Relaxed surfaces of Hf4GaGe (I422)

Miller indices refer to the conventional cell with roughly a = 6.7 Å, c = 5.3 Å. A slab's termination, or an adsorbate's site, needn't be the most stable one. Unless it was free, the lattice is the bulk crystal's, which may come from another functional.

A (101) slab (4 Ga, 4 Ge and 16 Hf atoms), relaxed in r2SCAN with the first 10 atoms held:
24
Lattice="5.3877 0 0 1.2869 5.2318 0 0 0 30.237" pbc="T T F"
Ga 0 0 12.023
Hf 2.694 0.807 12.417
Hf 2.694 3.416 13.692
Ge 5.388 4.223 14.087
Hf 5.528 1.414 14.481
Hf 2.673 0.791 15.756
Ga 4.101 3.214 16.15
Hf 1.407 4.022 16.545
Hf 5.508 1.398 17.82
Ge 2.814 2.206 18.214
Ga 2.534 2.034 7.698
Hf 2.27 4.897 7.679
Hf 5.202 2.791 8.397
Hf 3.977 0.232 9.556
Ge 1.307 1.074 9.975
Hf 2.745 3.486 10.289
Hf 5.238 2.812 11.645
Hf 4.243 4.629 18.59
Hf 1.354 3.945 19.924
Ga 1.502 1.129 20.259
Hf 4.213 1.989 20.715
Hf 4.278 4.65 21.848
Ge 0.262 0.151 22.506
Hf 1.694 2.595 22.542

A (211) slab (5 Ga, 5 Ge and 20 Hf atoms), relaxed in r2SCAN with the first 10 atoms held:
30
Lattice="5.3877 0 0 1.5269 8.3421 0 0 0 26.6497" pbc="T T F"
Hf 5.487 7.604 11.136
Ga 2.814 3.796 11.383
Ge 1.527 5.694 12.678
Hf 4.241 1.885 12.925
Hf 2.934 8.098 13.23
Hf 4.221 5.187 13.42
Hf 1.386 3.058 13.725
Ga 5.628 7.592 13.972
Ge 2.814 1.147 15.266
Hf 1.668 5.681 15.514
Ge 2.979 6.358 7.497
Hf 5.487 2.702 7.927
Hf 2.677 0.545 8.145
Hf 5.558 5.944 8.302
Hf 2.714 3.835 8.594
Ga 1.536 8.305 8.63
Ge 4.084 1.898 10.135
Hf 2.954 6.447 10.36
Hf 5.513 4.289 10.666
Hf 1.385 1.404 10.8
Hf 4.222 3.541 15.841
Hf 5.504 0.65 15.983
Hf 4.222 6.829 16.301
Ga 1.527 3.043 16.515
Ge 5.592 4.952 17.989
Hf 2.96 1.157 18.057
Hf 1.503 7.342 18.353
Hf 2.924 4.367 18.512
Hf 5.555 2.213 18.748
Ga 4.107 6.964 19.204

A (112) slab (5 Ga, 5 Ge and 20 Hf atoms), relaxed in r2SCAN:
30
Lattice="5.3877 0 0 0 9.4008 0 0 0 25.6079" pbc="T T F"
Hf 2.663 2.372 7.795
Ge 1.306 0.019 8.044
Ga 1.24 4.697 7.997
Hf 3.983 5.472 8.334
Hf 4.017 8.621 8.332
Hf 5.278 2.34 9.028
Hf 1.382 7.052 9.643
Hf 2.744 0.89 10.496
Hf 2.734 3.807 10.492
Ge 0.05 4.705 10.529
Ga 0.062 9.385 10.54
Hf 3.953 7.047 11.116
Hf 0.138 2.352 12.104
Ga 4.101 4.727 12.804
Hf 1.407 5.618 12.804
Hf 1.407 8.48 12.804
Ge 4.101 9.37 12.804
Hf 2.676 2.352 13.503
Hf 4.248 7.047 14.492
Hf 0.07 0.89 15.112
Hf 0.08 3.807 15.116
Ge 2.764 4.705 15.079
Ga 2.752 9.385 15.068
Hf 1.432 7.052 15.964
Hf 2.923 2.34 16.58
Hf 4.218 5.472 17.273
Hf 4.184 8.621 17.276
Ge 1.508 0.019 17.564
Ga 1.574 4.697 17.611
Hf 0.151 2.372 17.813

A (001) slab (5 Ga, 5 Ge and 20 Hf atoms), relaxed in r2SCAN with the first 8 atoms held:
30
Lattice="6.6474 0 0 0 6.6474 0 0 0 28.1659" pbc="T T F"
Ga 0 0 12.766
Ge 3.324 3.324 12.766
Hf 2.297 1.026 14.083
Hf 5.621 2.297 14.083
Hf 1.026 4.35 14.083
Hf 4.35 5.621 14.083
Ge 0 0 15.4
Ga 3.324 3.324 15.4
Ga 0 0 7.422
Hf 2.247 1.04 8.908
Hf 5.608 2.247 8.908
Hf 1.04 4.4 8.908
Hf 4.4 5.608 8.908
Ga 3.324 3.324 9.936
Ge 0 0 10.133
Hf 4.347 1.04 11.412
Hf 1.04 2.301 11.412
Hf 5.607 4.347 11.412
Hf 2.301 5.607 11.412
Hf 4.349 1.042 16.77
Hf 1.042 2.299 16.77
Hf 5.606 4.349 16.77
Hf 2.299 5.606 16.77
Ga 0 0 18.015
Ge 3.324 3.324 18.235
Hf 2.229 1.023 19.247
Hf 5.625 2.229 19.247
Hf 1.023 4.418 19.247
Hf 4.418 5.625 19.247
Ge 0 0 20.614

A (110) slab (3 Ga, 3 Ge and 12 Hf atoms), relaxed in r2SCAN with the first 6 atoms held:
18
Lattice="5.2664 0 0 2.6332 4.7004 0 0 0 27.6498" pbc="T T F"
Hf 1.317 0.899 12.2
Hf 6.583 3.802 12.2
Hf 3.95 2.35 13.652
Ge 0 0 14.551
Ga 2.633 0 14.551
Hf 1.317 2.35 15.449
Hf 3.94 0.925 7.619
Hf 3.959 3.776 7.619
Hf 1.317 2.35 8.744
Ga 0 0 9.871
Ge 2.633 0 9.869
Hf 3.95 2.35 10.69
Hf 3.957 0.905 16.918
Hf 3.943 3.795 16.918
Hf 1.317 2.35 18.325
Ga 0 0 19.338
Ge 2.633 0 19.342
Hf 3.95 2.35 19.833

A (312) slab (7 Ga, 7 Ge and 28 Hf atoms), relaxed in r2SCAN with the first 14 atoms held:
42
Lattice="5.3877 0 0 0.24 13.1459 0 0 0 26.1133" pbc="T T F"
Ga 4.101 4.967 11.414
Ge 1.527 11.54 11.414
Hf 1.386 8.749 11.921
Hf 4.221 10.897 12.042
Hf 2.694 0.643 12.428
Hf 0.141 2.791 12.549
Ga 0 0 13.057
Ge 2.814 6.573 13.057
Hf 2.673 3.782 13.564
Hf 0.12 5.93 13.685
Hf 4.221 8.821 14.071
Hf 1.668 10.969 14.192
Ge 4.101 1.606 14.699
Ga 1.527 8.179 14.699
Hf 4.024 2.565 7.655
Hf 1.412 4.523 7.794
Ga 1.291 1.689 7.944
Ge 4.274 8.225 8.1
Hf 4.027 5.534 8.691
Hf 1.474 7.659 8.808
Hf 5.493 10.545 9.235
Hf 2.909 12.801 9.385
Ga 2.83 9.931 9.591
Ge 5.445 3.336 9.832
Hf 5.252 0.571 10.285
Hf 2.748 2.685 10.357
Hf 1.415 5.59 10.82
Hf 4.251 7.769 10.934
Hf 4.213 11.946 15.196
Hf 1.396 0.981 15.295
Hf 5.44 3.877 15.738
Hf 2.951 6.016 15.859
Ga 2.744 3.23 16.278
Ge 0.218 9.774 16.486
Hf 0.162 6.906 16.739
Hf 2.949 9.139 16.878
Hf 1.505 12.064 17.31
Hf 4.221 1.093 17.435
Ge 1.487 4.852 18.123
Ga 4.115 11.523 18.073
Hf 1.413 2.019 18.333
Hf 4.176 4.08 18.426

A (332) slab (8 Ga, 8 Ge and 32 Hf atoms), relaxed in r2SCAN:
48
Lattice="9.1922 0 0 0 9.4008 0 0 0 24.6236" pbc="T T F"
Ge 0.012 4.745 7.542
Ga 0.017 9.35 7.477
Hf 7.542 7.035 7.655
Hf 4.388 5.636 7.801
Hf 4.378 8.463 7.809
Hf 1.446 7.023 7.856
Ga 6.826 4.6 8.749
Ge 6.822 0.081 8.771
Hf 5.091 2.354 8.919
Hf 2.214 0.854 8.997
Hf 8.459 2.359 8.97
Hf 2.2 3.878 9.001
Hf 9.12 5.608 10.278
Hf 6.098 7.04 10.318
Hf 2.986 7.054 10.253
Hf 9.113 8.51 10.261
Ga 4.536 0.012 10.377
Ge 4.534 4.688 10.375
Hf 0.692 2.352 11.508
Hf 6.874 0.923 11.575
Hf 6.875 3.785 11.559
Ga 2.27 4.714 11.681
Ge 2.268 9.392 11.669
Hf 3.843 2.351 11.779
Hf 7.612 7.051 12.845
Ga 9.185 0.014 12.943
Ge 9.187 4.691 12.955
Hf 4.581 5.623 13.048
Hf 1.571 7.052 13.116
Hf 4.58 8.486 13.065
Ga 6.919 4.713 14.246
Ge 6.921 9.389 14.248
Hf 2.335 0.907 14.346
Hf 5.357 2.339 14.305
Hf 8.469 2.353 14.371
Hf 2.342 3.81 14.363
Hf 0.049 5.555 15.627
Hf 0.063 8.578 15.623
Hf 2.996 7.06 15.653
Hf 6.364 7.054 15.705
Ge 4.633 4.782 15.853
Ga 4.629 9.301 15.874
Hf 7.067 0.936 16.822
Hf 0.817 2.322 16.767
Hf 7.077 3.762 16.814
Hf 3.913 2.335 16.969
Ge 2.251 0.044 17.082
Ga 2.245 4.65 17.147

A (111) slab (12 Ga, 12 Ge and 48 Hf atoms), relaxed in r2SCAN:
72
Lattice="9.4008 0 0 0 14.1179 0 0 0 25.5203" pbc="T T F"
Hf 8.473 0.614 7.792
Hf 5.591 0.656 7.759
Ga 9.357 4.89 8.204
Ga 4.698 12.162 8.216
Hf 7.022 3.426 8.303
Ge 4.746 4.91 8.264
Ge 0.027 12.129 8.26
Hf 2.361 10.759 8.439
Hf 7.04 6.518 8.641
Hf 2.352 13.807 8.707
Hf 0.853 2.481 9.331
Hf 3.856 2.509 9.325
Hf 5.588 9.643 9.351
Hf 8.56 9.648 9.354
Hf 2.354 5.375 9.82
Ga 4.598 7.037 9.82
Hf 7.05 12.525 9.769
Ge 0.064 7.021 9.884
Ge 4.687 14.053 10.239
Ga 0.014 14.037 10.261
Hf 7.056 1.479 10.402
Hf 2.337 8.623 10.471
Hf 5.611 4.502 10.968
Hf 8.503 4.509 10.967
Hf 0.911 11.521 11.021
Hf 3.816 11.528 10.986
Hf 7.035 7.461 11.527
Hf 2.35 0.381 11.787
Ga 4.713 1.946 11.938
Ge 9.389 1.945 11.941
Ge 4.708 9.023 11.907
Ga 9.38 9.01 11.929
Hf 7.052 10.606 12.035
Hf 2.352 3.521 12.066
Hf 0.923 6.452 12.635
Hf 3.79 6.461 12.602
Hf 5.623 13.56 12.885
Hf 8.49 13.55 12.918
Hf 7.052 2.373 13.454
Hf 2.351 9.406 13.485
Ga 0.013 3.948 13.582
Ge 4.688 3.948 13.579
Ge 0.008 10.989 13.614
Ga 4.679 11.001 13.591
Hf 7.05 5.512 13.734
Hf 2.334 12.551 13.993
Hf 5.612 8.491 14.499
Hf 8.516 8.483 14.534
Hf 0.91 1.391 14.552
Hf 3.802 1.384 14.553
Hf 7.038 11.388 15.049
Hf 2.355 4.415 15.118
Ga 4.715 5.975 15.259
Ge 9.388 5.959 15.282
Ge 4.764 12.99 15.636
Hf 7.055 0.519 15.701
Ga 9.298 12.975 15.701
Hf 2.35 7.486 15.751
Hf 5.553 3.412 16.189
Hf 8.557 3.384 16.196
Hf 0.887 10.368 16.17
Hf 3.86 10.364 16.166
Hf 7.052 6.205 16.813
Hf 2.34 13.494 16.879
Hf 7.061 9.252 17.081
Hf 2.322 2.467 17.217
Ge 0.045 0.984 17.257
Ga 4.657 1.003 17.317
Ga 9.399 7.849 17.305
Ge 4.728 7.882 17.261
Hf 3.772 5.279 17.729
Hf 0.891 5.237 17.761

A (321) slab (6 Ga, 6 Ge and 24 Hf atoms), relaxed in r2SCAN with the first 15 atoms held:
36
Lattice="5.3877 0 0 -1.047 12.4109 0 0 0 25.2743" pbc="T T F"
Hf 2.694 1.44 10.776
Ga 4.101 3.906 10.814
Hf 1.668 10.518 10.98
Hf 4.2 11.831 11.518
Ge 2.814 6.032 11.684
Hf 4.221 8.499 11.722
Hf 0.12 5.692 12.516
Ga 1.527 8.159 12.554
Hf 0.141 2.36 12.72
Hf 2.673 3.673 13.258
Ge 0.24 10.285 13.424
Hf 2.694 0.34 13.462
Ga 0 0 14.294
Hf 2.934 9.944 14.256
Hf 2.954 6.612 14.46
Hf 1.345 2.027 7.734
Hf 3.94 3.176 8.178
Ge 1.711 9.859 8.196
Hf 3.974 0.096 8.284
Ga 0.263 11.969 8.948
Hf 4.283 9.607 9.063
Hf 4.262 6.318 9.338
Hf 1.411 4.302 9.844
Hf 1.446 7.641 9.802
Ge 0.005 1.779 10.042
Hf 0.074 7.932 14.995
Ge 4.129 2.12 15.238
Hf 0.129 4.59 15.221
Hf 1.451 1.671 15.936
Ga 2.795 4.209 16.146
Hf 0.4 10.906 16.146
Hf 2.998 12.068 16.629
Hf 2.819 8.849 16.867
Ge 1.483 6.418 17.014
Hf 4.216 6.257 17.463
Ga 0.042 8.752 17.829

A (103) slab (14 Ga, 14 Ge and 56 Hf atoms), relaxed in r2SCAN with the first 30 atoms held:
84
Lattice="10.8353 0 0 4.0781 12.6538 0 0 0 26.8809" pbc="T T F"
Hf 1.35 4.135 11.581
Hf 3.389 10.462 11.581
Ge 5.358 1.765 11.743
Ge 7.397 8.092 11.743
Hf 9.996 1.349 11.905
Hf 12.035 7.676 11.905
Hf 7.477 0.004 12.43
Hf 9.516 6.331 12.43
Ga 3.319 5.914 12.592
Ga 5.358 12.241 12.592
Hf 7.327 3.544 12.754
Hf 9.366 9.871 12.754
Hf 6.068 6.107 13.278
Hf 8.107 12.434 13.278
Ge 10.076 3.737 13.44
Ge 12.115 10.064 13.44
Hf 3.879 3.32 13.603
Hf 5.918 9.647 13.603
Hf 1.36 1.975 14.127
Hf 3.399 8.302 14.127
Ga 5.998 1.559 14.289
Ga 8.037 7.886 14.289
Hf 12.045 5.516 14.451
Hf 14.084 11.843 14.451
Hf 8.747 1.751 14.975
Hf 10.786 8.078 14.975
Ge 3.959 5.708 15.138
Ge 5.998 12.035 15.138
Hf 8.597 5.292 15.3
Hf 10.636 11.619 15.3
Ga 4.158 12.615 7.413
Hf 8.093 10.343 7.95
Hf 6.048 4.015 7.958
Ge 8.845 4.129 8.34
Ge 10.852 10.383 8.319
Hf 2.667 0.273 8.378
Hf 4.736 6.537 8.387
Hf 2.74 3.733 8.649
Hf 4.76 10.1 8.653
Ga 4.792 1.904 8.974
Ga 6.83 8.234 8.952
Hf 10.874 2.331 9.086
Hf 12.948 8.746 9.174
Hf 12.855 12.118 9.329
Hf 10.754 5.831 9.462
Hf 7.488 2.183 9.974
Ge 2.595 6.133 9.952
Hf 9.499 8.537 10.001
Hf 7.357 5.746 10.146
Hf 9.394 12.059 10.14
Ge 4.685 12.45 10.094
Hf 4.801 4.374 10.706
Hf 6.863 10.694 10.702
Ga 9.411 3.932 10.905
Ga 11.464 10.295 10.91
Hf 2.62 1.583 11.028
Hf 4.651 7.897 11.012
Hf 6.073 3.945 15.876
Hf 8.114 10.289 15.85
Ga 10.744 3.543 15.97
Ga 12.765 9.834 15.975
Hf 3.899 1.169 16.172
Hf 5.907 7.511 16.182
Hf 2.625 3.762 16.741
Hf 4.652 10.111 16.732
Ge 8.703 7.664 16.785
Hf 0.475 0.967 16.884
Ge 6.716 1.311 16.931
Hf 2.469 7.29 16.904
Hf 12.788 12.156 17.424
Hf 10.675 5.839 17.547
Hf 8.632 3.155 17.705
Hf 10.645 9.393 17.791
Ga 4.495 5.494 17.933
Ga 6.546 11.809 17.906
Hf 7.271 5.804 18.228
Hf 9.275 12.105 18.239
Hf 5.211 2.89 18.495
Hf 7.306 9.244 18.502
Ge 13.344 9.657 18.547
Ge 11.29 3.268 18.554
Hf 2.683 1.6 18.925
Hf 4.691 7.947 18.924
Ga 9.243 7.503 19.465
